Relaxed structures: Fm-3m TiN(100) on P63/mmc Hf3Al3C5(0001)

8 cells of TiN(100) on 7 of Hf3Al3C5(0001), with [01-1] along [1-100]; the film is strained by −3.2% and −4.2% in the plane and +1.4% along its normal. The learned potential PET-MAD placed the film on the substrate, for up to three pairs of terminations. DFT then relaxed up to 6 Å on each side of the interface, with the rest of the substrate held and the rest of the film rigid, and the same atoms of each slab alone.

The strained slab of Fm-3m TiN(100) alone (48 N and 48 Ti atoms), relaxed in r2SCAN+rVV10:
96
Lattice="0 5.737 0 -11.5929 -2.8685 0 0 0 24" pbc="T T F"
N -9.907 -1.125 6.573
N -7.009 -1.125 6.573
N -9.907 1.744 6.573
N -7.009 1.744 6.573
N -4.111 1.744 6.573
N -1.212 1.744 6.573
N -4.111 4.613 6.573
N -1.212 4.612 6.573
Ti -11.356 -2.559 6.781
Ti -11.356 0.31 6.781
Ti -8.458 0.31 6.781
Ti -5.56 0.31 6.781
Ti -2.661 0.31 6.781
Ti -8.458 3.178 6.781
Ti -5.56 3.178 6.781
Ti -2.661 3.178 6.781
N -11.356 -2.559 8.772
Ti -9.907 -1.124 8.826
Ti -7.009 -1.124 8.826
N -11.356 0.31 8.772
N -8.458 0.31 8.772
N -5.56 0.31 8.772
N -2.661 0.31 8.772
Ti -9.907 1.744 8.826
Ti -7.009 1.744 8.826
Ti -4.111 1.744 8.826
Ti -1.212 1.744 8.826
N -8.458 3.178 8.772
N -5.56 3.178 8.772
N -2.661 3.178 8.772
Ti -4.111 4.613 8.826
Ti -1.212 4.613 8.826
Ti -11.356 -2.559 10.876
Ti -11.356 0.31 10.876
Ti -8.458 0.31 10.876
Ti -5.56 0.31 10.876
Ti -2.661 0.31 10.876
Ti -8.458 3.178 10.876
Ti -5.56 3.178 10.876
Ti -2.661 3.178 10.876
N -9.907 -1.125 10.959
N -7.009 -1.124 10.959
N -9.907 1.744 10.959
N -7.009 1.744 10.959
N -4.111 1.744 10.959
N -1.212 1.744 10.959
N -4.111 4.613 10.959
N -1.212 4.612 10.959
N -11.355 -2.56 13.058
Ti -9.907 -1.124 13.087
Ti -7.009 -1.124 13.087
N -11.355 0.309 13.058
N -8.457 0.309 13.058
N -5.559 0.309 13.058
N -2.661 0.309 13.058
Ti -9.907 1.745 13.087
Ti -7.009 1.745 13.087
Ti -4.111 1.745 13.087
Ti -1.212 1.745 13.087
N -8.457 3.178 13.058
N -5.559 3.178 13.058
N -2.661 3.178 13.058
Ti -4.111 4.613 13.087
Ti -1.212 4.613 13.087
Ti -11.359 -2.56 15.191
N -9.908 -1.126 15.212
N -7.01 -1.126 15.212
Ti -11.359 0.309 15.191
Ti -8.461 0.309 15.191
Ti -5.562 0.309 15.191
Ti -2.664 0.309 15.191
N -9.908 1.743 15.212
N -7.01 1.743 15.212
N -4.112 1.743 15.212
N -1.213 1.743 15.212
Ti -8.461 3.177 15.191
Ti -5.562 3.177 15.191
Ti -2.664 3.177 15.191
N -4.112 4.611 15.212
N -1.213 4.611 15.212
Ti -9.907 -1.126 17.229
Ti -7.009 -1.126 17.229
Ti -9.907 1.743 17.229
Ti -7.009 1.743 17.229
Ti -4.111 1.743 17.229
Ti -1.213 1.743 17.229
Ti -4.111 4.611 17.229
Ti -1.213 4.611 17.229
N -11.356 -2.558 17.453
N -11.356 0.31 17.453
N -8.458 0.31 17.453
N -5.56 0.31 17.453
N -2.662 0.31 17.453
N -8.458 3.179 17.453
N -5.56 3.179 17.453
N -2.662 3.179 17.453

The interface (21 Al, 35 C, 21 Hf, 48 N and 48 Ti atoms), relaxed in r2SCAN+rVV10:
173
Lattice="0 5.737 0 -11.5929 -2.8685 0 0 0 38.4" pbc="T T F"
Al -11.588 -0.955 6.764
Al -8.276 -0.955 6.764
Al -4.964 -0.955 6.764
Al -9.932 1.913 6.764
Al -6.62 1.913 6.764
Al -3.308 1.913 6.764
Al -1.652 4.782 6.764
C -9.932 -0.001 7.301
C -6.619 -0.001 7.301
C -3.307 -0.001 7.301
C -11.588 2.868 7.301
C -8.275 2.868 7.301
C -4.963 2.868 7.301
C -1.651 2.868 7.301
Hf -9.938 -1.913 8.975
Hf -8.281 0.956 8.975
Hf -4.969 0.956 8.975
Hf -1.657 0.956 8.975
Hf -6.625 3.824 8.975
Hf -3.313 3.824 8.975
Hf -0.001 3.824 8.975
C -8.282 -0.958 10.172
C -4.97 -0.958 10.172
C -9.938 1.911 10.172
C -6.626 1.911 10.172
C -3.313 1.911 10.172
C -0.001 1.911 10.172
C -1.657 4.779 10.172
Hf -9.937 0 11.538
Hf -6.625 0 11.538
Hf -3.312 0 11.538
Hf 0 0 11.538
Hf -8.281 2.869 11.538
Hf -4.968 2.869 11.538
Hf -1.656 2.868 11.538
C -9.937 -1.912 12.895
C -8.281 0.956 12.895
C -4.968 0.956 12.895
C -1.656 0.956 12.895
C -6.625 3.825 12.895
C -3.312 3.825 12.895
C 0 3.825 12.895
Hf -11.591 -0.96 14.138
Hf -8.29 -0.954 14.131
Hf -4.975 -0.95 14.121
Hf -9.929 1.915 14.131
Hf -6.627 1.908 14.138
Hf -3.313 1.903 14.139
Hf -1.648 4.787 14.122
C -9.897 -0.005 15.634
C -6.604 0.004 15.58
C -3.312 0.01 15.574
C -0.019 0.003 15.582
C -8.318 2.863 15.645
C -4.989 2.861 15.72
C -1.629 2.861 15.72
Al -10.01 -1.922 16.416
Al -8.211 0.938 16.417
Al -4.952 0.893 16.415
Al -1.674 0.893 16.415
Al -11.51 0.994 16.39
Al -6.699 3.865 16.386
Al -3.308 3.877 16.365
Al -4.999 2.872 18.201
Al -1.616 2.871 18.206
C -3.307 3.799 18.342
C -10.038 -1.931 18.426
Al -9.847 -0.032 18.427
C -11.512 0.932 18.373
C -8.177 0.939 18.43
C -4.924 0.959 18.45
Al -8.363 2.841 18.393
C -6.695 3.8 18.367
C -1.704 0.958 18.451
Al -6.545 -0.069 18.623
Al -3.316 -0.081 18.641
Al -0.079 5.67 18.617
Ti -1.838 1.149 20.643
Ti -4.812 1.15 20.643
Ti -10.498 -1.733 20.806
N -6.243 -0.284 20.788
N -3.327 -0.275 20.773
Ti -7.752 1.138 20.788
N -0.413 5.452 20.793
Ti -7.616 -1.752 20.899
N -9.141 -0.302 20.865
Ti -10.637 1.12 20.899
N -6.221 2.54 20.904
N -3.329 2.528 20.909
N -0.438 2.542 20.906
N -9.111 2.564 20.873
Ti -4.754 3.977 20.908
Ti -1.909 3.977 20.906
N -4.774 4.001 22.941
N -1.884 4.001 22.942
N -10.571 -1.741 22.958
N -7.669 -1.738 22.959
Ti -9.137 -0.305 22.989
Ti -6.228 -0.29 22.975
Ti -3.329 -0.285 22.971
N -10.582 1.129 22.961
N -7.679 1.127 22.956
N -4.779 1.124 22.951
N -1.88 1.124 22.951
Ti -6.212 2.548 22.99
Ti -3.33 2.543 22.987
Ti -0.447 2.548 22.993
Ti -9.113 2.563 22.99
Ti -0.43 5.446 22.978
Ti -10.573 -1.745 25.086
Ti -7.671 -1.742 25.067
N -9.124 -0.309 25.138
N -6.224 -0.307 25.128
N -3.329 -0.305 25.124
Ti -10.58 1.127 25.07
Ti -7.677 1.124 25.089
Ti -4.777 1.123 25.099
Ti -1.88 1.123 25.1
N -9.126 2.559 25.14
N -6.226 2.557 25.143
N -3.329 2.557 25.143
N -0.432 2.558 25.142
Ti -4.775 3.997 25.055
Ti -1.884 3.997 25.056
N -0.434 5.43 25.131
N -10.574 -1.744 27.246
N -7.676 -1.744 27.246
N -10.574 1.125 27.246
N -7.676 1.125 27.246
N -4.777 1.125 27.246
N -1.879 1.125 27.246
N -4.777 3.993 27.246
N -1.879 3.993 27.246
Ti -9.125 -0.308 27.276
Ti -6.227 -0.308 27.276
Ti -3.329 -0.308 27.276
Ti -9.125 2.56 27.276
Ti -6.227 2.56 27.276
Ti -3.329 2.56 27.276
Ti -0.431 2.56 27.276
Ti -0.431 5.429 27.276
Ti -10.577 -1.744 29.38
Ti -7.679 -1.744 29.38
N -9.126 -0.31 29.401
N -6.228 -0.31 29.401
N -3.33 -0.31 29.401
Ti -10.577 1.124 29.38
Ti -7.679 1.124 29.38
Ti -4.781 1.124 29.38
Ti -1.883 1.124 29.38
N -9.126 2.558 29.401
N -6.228 2.558 29.401
N -3.33 2.558 29.401
N -0.432 2.558 29.401
Ti -4.781 3.993 29.38
Ti -1.883 3.993 29.38
N -0.432 5.427 29.401
Ti -9.126 -0.31 31.417
Ti -6.228 -0.31 31.417
Ti -3.329 -0.31 31.417
Ti -9.126 2.559 31.417
Ti -6.228 2.559 31.417
Ti -3.329 2.559 31.417
Ti -0.431 2.558 31.417
Ti -0.431 5.427 31.417
N -10.575 -1.743 31.642
N -7.676 -1.743 31.642
N -10.575 1.126 31.642
N -7.676 1.126 31.642
N -4.778 1.126 31.642
N -1.88 1.126 31.642
N -4.778 3.994 31.642
N -1.88 3.994 31.642
